Relaxed structures: InW on amorphous ZrO2

The learned potential PET-MAD made the oxide and the electrode by melting and quenching. DFT then relaxed the atoms toward forces of 0.1 eV/Å.

A periodic stack of oxide and electrode (In29O84W29Zr42), relaxed in r2SCAN:
184
Lattice="10.5 0 0 0 10.5 0 0 0 27.6566" pbc="T T T"
O 10.072 8.147 0.402
Zr 3.808 10.222 0.435
Zr 7.77 1.659 0.506
Zr 6.644 8.277 0.522
Zr 3.42 3.052 0.66
O 7.008 3.759 0.963
O 5.344 6.621 1.002
O 7.186 10.19 1.097
O 1.445 2.935 1.185
O 9.443 2.765 1.286
O 1.923 10.24 1.472
Zr 0.065 6.611 1.562
O 4.36 1.482 1.754
O 1.946 7.349 1.831
O 4.662 8.932 1.765
O 10.032 0.15 1.969
O 3.716 4.606 1.966
Zr 3.893 7.199 2.441
O 7.601 7.963 2.446
O 9.099 5.513 2.511
O 7.478 1.657 2.646
Zr 0.448 2.021 2.69
Zr 7.954 3.752 2.76
Zr 8.248 9.849 2.813
O 10.084 8.013 3.196
Zr 1.247 9.243 3.154
Zr 5.476 1.248 3.602
O 2.106 2.965 3.826
O 5.724 3.334 3.791
O 9.71 3.121 3.882
O 3.063 8.67 3.855
O 6.473 10.043 3.919
Zr 3.674 4.387 3.954
O 2.264 5.852 4.115
O 4.852 6.314 4.09
Zr 8.473 6.748 4.1
O 1.075 0.536 4.157
O 7.571 4.898 4.478
O 8.949 10.262 4.71
O 3.833 0.689 4.751
O 9.956 6.049 5.287
O 7.28 7.782 5.424
Zr 2.438 1.991 5.601
O 1.021 8.691 5.561
O 6.427 1.47 5.657
O 3.951 3.325 5.728
Zr 6.425 3.609 5.837
Zr 9.932 3.9 5.805
Zr 1.471 6.474 5.778
Zr 3.248 9.387 5.792
Zr 5.396 7.014 5.939
Zr 7.146 10.05 5.929
Zr 10.463 10.479 6.105
O 0.341 2.049 6.172
O 3.328 7.333 6.345
O 5.236 9.156 6.344
O 1.205 4.665 6.528
O 8.232 3.525 6.678
O 5.743 5.269 6.7
O 2.132 0.258 6.757
O 8.803 10.136 7.189
In 7.413 4.731 9.784
In 6.521 7.626 9.808
In 8.868 9.765 9.784
In 6.26 0.637 10.296
In 0.516 3.668 10.275
In 9.988 6.57 10.349
In 3.708 8.116 10.527
In 3.265 5.101 10.831
In 1.063 9.218 11.009
In 8.754 2.109 11.282
In 5.593 3.369 11.994
In 2.517 2.365 12.179
In 4.213 0.141 12.279
In 7.265 9.054 12.418
In 5.687 6.407 12.464
In 8.398 5.052 12.56
In 0.984 5.151 12.822
In 0.333 0.612 13.152
In 10.083 7.696 13.295
W 6.822 1.224 13.492
In 3.115 8.105 13.49
W 3.67 4.692 13.866
W 8.906 2.629 14.197
W 7.54 7.168 14.663
W 4.609 2.357 14.812
W 5.348 9.771 14.821
W 1.671 3.241 14.911
W 6.598 4.223 14.853
W 8.674 9.808 14.918
W 2.692 0.466 14.974
W 9.665 5.048 15.128
W 5.042 6.599 15.286
W 1.616 6.479 15.443
W 0.9 9.139 15.409
W 7.101 1.055 15.958
W 10.466 1.322 15.981
W 3.505 4.856 16.438
W 9.545 7.334 16.442
W 3.41 8.371 16.4
W 6.702 8.5 16.606
W 8.643 3.118 16.853
W 7.5 5.565 16.933
W 4.504 0.326 16.975
W 2.558 2.4 17.103
W 0.666 4.609 17.337
In 5.642 3.068 17.476
W 9.402 9.862 17.453
W 1.684 10.215 17.611
W 1.299 7.335 17.891
In 5.13 6.512 18.3
W 0.296 2.479 18.549
In 6.921 0.293 18.697
In 8.214 7.647 18.97
In 3.223 4.331 19.221
In 3.823 8.893 19.216
In 7.823 4.177 19.393
In 3.08 1.268 19.552
In 0.22 9.619 19.85
O 1.648 6.779 20.279
Zr 0.523 5.096 20.466
O 0.331 2.88 20.58
O 7.335 7.947 20.947
O 9.434 5.967 21.216
O 3.34 8.769 21.477
O 8.178 1.114 21.706
O 2.854 1.495 21.692
O 0.352 0.066 21.798
O 5.26 2.933 21.868
Zr 7.303 9.807 21.91
O 5.479 10.443 21.919
Zr 7.199 2.862 22.008
Zr 2.749 6.887 22.015
O 4.302 5.587 22.149
Zr 3.417 3.451 22.27
Zr 0.115 2.012 22.404
Zr 8.039 6.709 22.434
O 1.664 5.004 22.485
Zr 3.72 10.358 22.739
O 9.179 3.366 22.863
O 8.832 8.592 22.919
O 7.067 4.884 22.956
O 1.331 7.969 23.213
O 6.251 7.421 23.409
Zr 0.004 9.481 23.464
O 1.632 2.724 23.702
Zr 5.279 5.685 24.015
O 9.79 0.888 24.09
O 7.029 10.094 24.083
O 4.13 1.41 24.245
O 7.092 2.358 24.176
O 1.903 10.334 24.181
O 3.945 4.027 24.295
O 3.204 6.521 24.265
O 4.092 9.026 24.343
O 8.743 6.244 24.532
Zr 8.458 4.137 24.611
Zr 1.831 4.906 24.719
Zr 2.257 8.233 25.095
Zr 5.974 8.598 25.096
Zr 8.131 0.817 25.231
O 10.422 4.267 25.204
Zr 2.251 1.508 25.277
Zr 5.309 2.593 25.428
O 6.506 4.443 25.436
O 10.468 8.951 25.567
O 1.099 6.609 25.693
O 5.448 6.71 25.852
Zr 9.445 7.143 26.23
O 8.71 2.836 26.329
O 7.697 8.572 26.297
O 2.107 3.629 26.378
O 6.497 1.41 26.578
O 0.814 1.36 26.683
O 3.683 1.46 26.835
O 2.329 9.427 26.804
O 5.211 9.26 26.945
O 4.722 3.841 27.036
O 8.997 0.39 27.063
Zr 0.078 3.417 27.147
Zr 6.192 5.275 27.378
O 7.831 6.446 27.495
Zr 0.345 10.048 27.529
O 10.344 5.412 27.653

A periodic stack of oxide and electrode (In29O84W29Zr42), relaxed in r2SCAN:
184
Lattice="10.5 0 0 0 10.5 0 0 0 27.1565" pbc="T T T"
Zr 6.613 6.015 0.002
O 8.427 4.683 0.092
Zr 8.149 9.321 0.074
O 4.628 10.178 0.122
Zr 1.716 5.563 0.311
Zr 3.864 8.355 0.294
O 0.491 0.679 0.433
Zr 7.605 2.68 0.493
Zr 1.857 2.197 0.716
O 8.332 0.748 0.908
O 5.822 1.7 0.891
O 6.166 4.239 1.045
O 5.035 6.724 0.962
O 6.649 9.136 1.424
O 2.55 7.003 1.546
O 7.922 6.715 1.575
O 2.263 4.089 1.717
O 0.151 6.097 1.694
O 9.392 9.038 1.843
Zr 4.513 3.429 1.873
O 3.355 1.321 1.954
Zr 5.257 0.179 2.287
Zr 9.881 0.6 2.262
O 8.633 3.069 2.296
Zr 8.968 5.137 2.37
O 4.108 8.935 2.376
O 0.888 1.962 2.617
Zr 0.791 7.869 2.621
Zr 7.659 8.285 3.012
Zr 4.202 6.97 3.111
O 1.035 9.848 3.092
O 5.427 2.335 3.277
O 4.074 4.929 3.268
O 6.224 6.928 3.439
O 6.81 10.218 3.587
Zr 2.303 0.888 3.753
O 10.37 4.333 3.87
O 9.702 7.462 3.944
Zr 1.911 4.474 3.977
O 2.08 7.038 4.029
O 9.16 1 4.151
O 7.84 4.936 4.191
O 2.917 2.784 4.345
O 4.144 0.239 4.415
Zr 8.768 3.01 4.586
O 7.552 8.358 5.111
Zr 5.001 2.918 5.212
O 4.523 7.051 5.198
O 7.028 2.11 5.414
Zr 6.525 6.23 5.373
Zr 7.423 0.043 5.461
O 1.787 0.602 5.76
O 2.32 5.03 5.774
O 5.61 4.612 5.961
Zr 9.409 7.782 5.972
Zr 2.655 7.01 6.104
O 9.871 2.617 6.222
O 9.281 9.876 6.417
Zr 3.969 10.467 6.445
O 5.922 10.117 6.649
Zr 0.11 0.911 6.705
O 4.255 2.003 6.808
O 8.142 6.474 6.797
O 0.661 7.297 6.757
O 3.044 8.811 6.899
In 3.953 5.678 8.769
In 1.055 6.33 8.858
In 5.738 8.2 8.926
In 4.017 2.775 9.006
In 8.29 6.239 9.162
In 0.705 0.802 9.647
In 3.731 10.464 9.723
In 7.964 0.473 9.898
In 7.003 3.543 10.058
In 2.568 7.974 10.915
W 10.238 7.187 11.217
W 7.614 8.147 11.241
In 5.162 6.322 11.299
In 1.665 3.183 11.391
In 5.532 1.546 11.616
W 9.941 9.681 11.636
W 5.23 9.186 11.797
In 9.166 2.459 12.019
W 7.84 5.534 12.048
In 2.377 0.184 12.41
W 10.305 5.113 12.698
W 7.77 10.331 12.861
W 1.152 7.796 13.433
In 5.399 4.545 13.525
In 2.595 5.258 13.489
W 9.064 7.8 13.718
W 3.815 8.012 13.715
W 6.513 7.843 13.908
W 10.373 10.335 14.09
W 5.523 10.387 14.149
In 3.743 2.141 14.51
In 7.242 2.205 14.586
W 7.904 5.305 14.563
In 10.446 2.909 14.854
W 10.497 5.902 15.106
W 2.381 9.877 15.182
W 7.885 9.945 15.783
W 5.132 6.46 15.936
W 2.573 7.206 15.97
W 10.4 8.402 16.045
W 4.944 9.053 16.249
W 7.678 7.471 16.299
W 0.125 0.451 16.523
In 3.204 4.33 16.59
In 6.093 3.87 16.853
W 5.558 0.946 17.022
W 2.899 0.985 17.089
In 8.888 4.72 17.376
In 8.287 1.748 17.737
In 0.878 3.136 17.746
W 1.954 8.904 17.784
In 0.881 6.207 18.108
W 6.63 9.648 18.395
W 4.603 7.722 18.456
In 9.526 9.147 18.633
In 7.562 6.816 19.029
W 3.908 10.033 19.063
In 1.16 0.646 19.444
O 7.679 2.48 20.114
O 4.727 3.331 20.058
O 4.979 6.677 20.134
Zr 5.85 1.681 20.233
O 6.866 10.175 20.345
O 2.246 5.046 20.873
Zr 4.2 4.957 20.945
O 4.394 0.069 21.001
O 7.446 7.687 21.093
Zr 5.399 8.54 21.374
O 0.026 2.947 21.593
O 9.325 5.184 21.65
Zr 8.504 3.252 21.735
Zr 8.417 9.61 21.722
O -0.001 9.669 21.896
O 6.928 4.633 22.189
Zr 0.837 4.858 22.258
O 5.747 2.083 22.365
O 3.624 7.794 22.434
Zr 1.688 8.507 22.416
O 8.749 1.087 22.476
Zr 0.619 1.174 22.51
Zr 7.881 6.367 22.629
O 0.443 6.903 22.744
O 6.482 9.694 22.738
O 2.312 10.431 22.738
O 4.597 4.811 22.885
Zr 3.986 1.123 22.988
O 2.316 2.401 23.004
O 5.974 7.214 23.301
O 8.582 8.316 23.426
O 2.343 5.285 23.689
O 8.175 3.245 23.861
Zr 6.045 3.664 23.929
O 0.411 3.764 24.067
Zr 4.117 6.318 24.254
O 10.447 0.771 24.43
O 8.777 5.863 24.415
O 1.34 8.628 24.402
O 4.756 0.08 24.531
O 4.261 2.699 24.509
Zr 8.46 1.347 24.629
Zr 6.17 8.892 24.597
Zr 10.106 7.519 24.689
Zr 2.365 3.592 24.867
O 5.811 5.255 25.243
Zr 9.642 4.35 25.532
O 4.496 7.958 25.451
O 7.441 10.314 25.501
O 6.568 2.346 25.615
O 2.436 1.274 25.914
Zr 1.12 10.18 25.903
O 3.106 5.486 25.996
O 0.256 6.096 26.034
O 7.186 7.792 26.142
O 9.841 8.971 26.09
Zr 4.74 1.418 26.224
O 9.127 2.434 26.18
O 1.04 3.687 26.58
O 2.002 8.83 27.05
O 3.718 2.998 27.097

A periodic stack of oxide and electrode (In29O84W29Zr42), relaxed in r2SCAN:
184
Lattice="10.5 0 0 0 10.5 0 0 0 27.6885" pbc="T T T"
O 4.687 2.552 0.062
Zr 9.056 8.98 0.289
Zr 7.118 5.739 0.414
Zr 3.802 7.361 0.44
O 2.751 0.513 0.536
Zr 10.024 4.117 0.609
O 4.991 9.063 0.581
O 8.665 2.376 0.762
O 1.293 2.772 0.848
O 2.071 8.23 1.032
Zr 6.564 2.357 1.13
O 0.154 10.452 1.115
O 7.554 7.782 1.187
O 0.941 5.271 1.286
O 5.338 6.386 1.373
O 10.048 7.858 1.69
O 5.463 0.816 1.824
O 6.441 4.277 1.84
O 8.092 10.197 1.794
O 3.393 4.07 1.884
O 8.665 5.38 1.926
Zr 2.083 9.909 2.161
Zr 6.202 9.419 2.262
Zr 9.478 1.185 2.49
Zr 1.195 6.79 2.534
O 3.338 6.894 2.708
O 10.003 3.254 2.75
Zr 4.678 5.205 2.913
Zr 1.747 3.195 2.959
O 7.549 2.094 3.104
Zr 8.552 7.316 3.069
O 1.099 1.016 3.195
O 3.966 9.626 3.243
Zr 7.971 4.104 3.439
O 3.385 2.201 3.706
O 6.535 7.959 3.655
O 1.573 8.672 3.737
O 1.878 5 3.855
O 10.316 6.654 4.012
O 5.874 4.072 4.149
O 6.43 10.465 4.231
Zr 4.422 0.8 4.53
O 9.425 0.949 4.519
O 7.895 5.845 4.486
O 8.868 8.743 4.474
Zr 3.473 7.823 4.644
O 4.409 5.977 4.882
Zr 7.543 1.475 5.214
Zr 0.956 0.879 5.26
O 1.091 2.901 5.274
O 8.284 3.427 5.428
Zr 7.032 8.748 5.595
O 2.91 0.293 5.747
Zr 10.421 7.922 5.715
O 5.563 2.065 5.789
O 1.946 7.068 5.787
O 4.879 8.793 5.816
Zr 1.617 4.88 5.863
Zr 5.102 4.186 6.03
O 0.337 9.762 6.248
Zr 8.348 5.354 6.412
O 8.483 7.422 6.543
O 7.53 10.465 6.582
O 3.248 4.216 6.737
O 10.356 5.463 6.675
O 6.536 4.912 7.143
In 3.884 9.752 7.612
In 6.746 0.286 8.638
In 6.398 7.61 9.161
In 1.535 8.876 9.242
In 3.464 6.642 9.543
In 9.158 8.688 9.493
W 4.58 9.814 10.336
In 9.176 1.393 10.473
In 5.038 2.121 10.845
In 9.066 4.354 10.789
In 1.943 0.911 11.028
W 7.129 9.9 11.227
In 2.383 3.65 11.368
W 0.267 7.443 11.52
In 5.921 4.791 11.676
W 8.032 7.14 11.726
W 5.299 7.797 11.826
W 2.62 8.789 11.963
W 3.1 6.215 12.345
W 10.125 9.698 12.373
W 0.555 5.271 12.748
W 4.761 10.409 12.795
In 7.353 1.851 12.927
In 0.089 2.297 13.207
W 7.169 9.212 13.647
W 8.466 4.6 13.704
In 3.954 2.379 13.894
W 2.042 10.472 13.931
W 6.316 6.397 13.997
W 9.142 7.268 14.053
W 1.375 7.605 14.125
W 4.151 8.014 14.407
W 3.255 5.081 14.598
W 9.773 9.761 14.858
W 6.395 3.894 15.062
W 0.266 5.176 15.207
W 4.752 10.185 15.522
In 7.399 0.748 15.866
In 1.592 2.283 15.925
W 6.879 8.146 15.979
In 9.121 3.005 16.154
W 1.889 9.475 16.216
W 5.111 5.841 16.253
W 8.176 5.874 16.254
W 2.214 6.598 16.406
W 10.147 7.892 16.543
In 4.377 2.768 16.888
W 4.186 8.309 17.137
In 10.322 0.232 17.779
In 0.014 5.448 18.042
In 6.901 4.045 18.09
In 3.174 0.465 18.416
In 6.095 10.002 18.385
In 3.435 5.214 18.57
In 6.241 6.905 18.664
In 1.729 8.092 18.797
In 8.046 1.546 18.884
In 8.765 8.09 18.958
O 2.068 7.737 20.969
O 4.468 9.463 20.988
O 0.716 4.651 21.071
O 0.114 9.946 21.185
O 3.185 2.623 21.283
O 7.973 5.468 21.307
Zr 3.512 0.694 21.517
Zr 2.666 4.439 21.485
O 4.229 5.78 21.639
O 6.017 7.629 21.601
O 7.86 0.343 21.928
O 8.761 2.773 22.047
Zr 3.859 7.743 21.986
Zr 9.574 4.73 22.128
Zr 6.296 9.58 22.103
Zr 0.673 8.36 22.327
Zr 9.865 0.815 22.406
O 5.365 0.985 22.42
Zr 6.398 5.834 22.416
O 2.406 10.077 22.783
Zr 7.026 2.159 22.943
O 5.99 3.927 22.944
O 10.092 6.749 23.07
O 0.75 2.059 23.212
O 2.391 4.565 23.543
O 4.736 8.901 23.532
O 2.353 7.618 23.676
O 10.263 9.64 23.66
O 7.229 8.831 23.847
O 9.74 4.261 24.132
O 5.013 6.359 24.148
O 7.594 5.833 24.245
O 8.515 1.079 24.311
Zr 1.039 3.405 24.611
Zr 2.962 9.441 24.669
O 6.781 2.689 24.887
Zr 8.753 9.578 24.98
Zr 3.04 5.984 25.089
Zr 9.643 6.137 25.136
Zr 6.074 4.61 25.19
Zr 5.82 8.184 25.307
O 1.05 5.464 25.546
O 4.147 4.299 25.635
O 4.656 10.153 25.665
O 1.613 10.301 25.809
O 3.681 7.837 25.989
O 9.714 8.045 26.044
O 2.192 2.491 26.088
Zr 8.204 2.064 26.209
O 10.183 2.827 26.404
O 7.341 8.968 26.429
O 6.095 6.436 26.496
O 9.373 0.244 26.648
O 7.018 3.903 27.019
O 9.053 5.489 27.031
Zr 0.906 1.083 27.113
O 6.71 1.095 27.176
O 3.054 5.724 27.266
Zr 4.663 0.479 27.469
Zr 3.104 3.688 27.516
